Relaxed structures: Cs2NiPo2

Films of Cs2NiPo2 with (010) faces were cut to different thicknesses. Each has the bulk's composition, and bare surfaces. Indices refer to the conventional cell of the ordered crystal (Immm). The in-plane lattice was held at the bulk's, and all atoms relaxed.

Cs2NiPo2 (Immm), relaxed in PBEsol:
{"group": "Immm", "cell": {"a": 3.97, "b": 8.382, "c": 11.425}, "sites": [["Cs", "4i", 0, 0, 0.3001], ["Ni", "2b", 0, 0.5, 0.5], ["Po", "4g", 0, 0.2028, 0]]}

The (010) surface of Cs2NiPo2 (Immm), 4.2 Å film, relaxed in r2SCAN:
5
Lattice="11.5754 0 0 0 4.0106 0 0 0 16.4026" pbc="T T F"
Po 5.788 2.005 6.418
Ni 5.788 0 8.201
Cs 2.733 2.005 8.201
Cs 8.843 2.005 8.201
Po 5.788 2.005 9.984

The (010) surface of Cs2NiPo2 (Immm), 4.2 Å film, relaxed in PBEsol:
5
Lattice="11.4252 0 0 0 3.9702 0 0 0 16.4026" pbc="T T F"
Po 5.713 1.985 6.448
Ni 5.713 0 8.201
Cs 2.694 1.985 8.201
Cs 8.731 1.985 8.201
Po 5.713 1.985 9.955

The (010) surface of Cs2NiPo2 (Immm), 8.4 Å film, relaxed in r2SCAN:
10
Lattice="11.5754 0 0 0 4.0106 0 0 0 20.5932" pbc="T T F"
Po 5.788 2.005 6.692
Cs 2.468 2.005 8.186
Cs 9.107 2.005 8.186
Ni 5.788 0 8.451
Po 5.788 2.005 10.177
Po 0 0 10.416
Ni 0 2.005 12.142
Cs 3.32 0 12.407
Cs 8.256 0 12.407
Po 0 0 13.902

The (010) surface of Cs2NiPo2 (Immm), 8.4 Å film, relaxed in PBEsol:
10
Lattice="11.4252 0 0 0 3.9702 0 0 0 20.5932" pbc="T T F"
Po 5.713 1.985 6.763
Cs 2.442 1.985 8.244
Cs 8.983 1.985 8.244
Ni 5.713 0 8.494
Po 5.713 1.985 10.185
Po 0 0 10.408
Ni 0 1.985 12.099
Cs 3.271 0 12.349
Cs 8.154 0 12.349
Po 0 0 13.831

The (010) surface of Cs2NiPo2 (Immm), 12.6 Å film, relaxed in r2SCAN:
15
Lattice="11.5754 0 0 0 4.0106 0 0 0 24.7839" pbc="T T F"
Po 5.788 2.005 6.447
Ni 5.788 0 8.197
Cs 2.515 2.005 8.152
Cs 9.06 2.005 8.152
Po 5.788 2.005 9.935
Po 0 0 10.644
Cs 3.522 0 12.392
Cs 8.054 0 12.392
Ni 0 2.005 12.392
Po 0 0 14.14
Po 5.788 2.005 14.849
Ni 5.788 0 16.587
Cs 2.515 2.005 16.632
Cs 9.06 2.005 16.632
Po 5.788 2.005 18.337

The (010) surface of Cs2NiPo2 (Immm), 12.6 Å film, relaxed in PBEsol:
15
Lattice="11.4252 0 0 0 3.9702 0 0 0 24.7839" pbc="T T F"
Po 5.713 1.985 6.598
Ni 5.713 0 8.319
Cs 2.476 1.985 8.272
Cs 8.949 1.985 8.272
Po 5.713 1.985 10.021
Po 0 0 10.673
Cs 3.452 0 12.392
Cs 7.973 0 12.392
Ni 0 1.985 12.392
Po 0 0 14.111
Po 5.713 1.985 14.763
Ni 5.713 0 16.465
Cs 2.476 1.985 16.512
Cs 8.949 1.985 16.512
Po 5.713 1.985 18.186
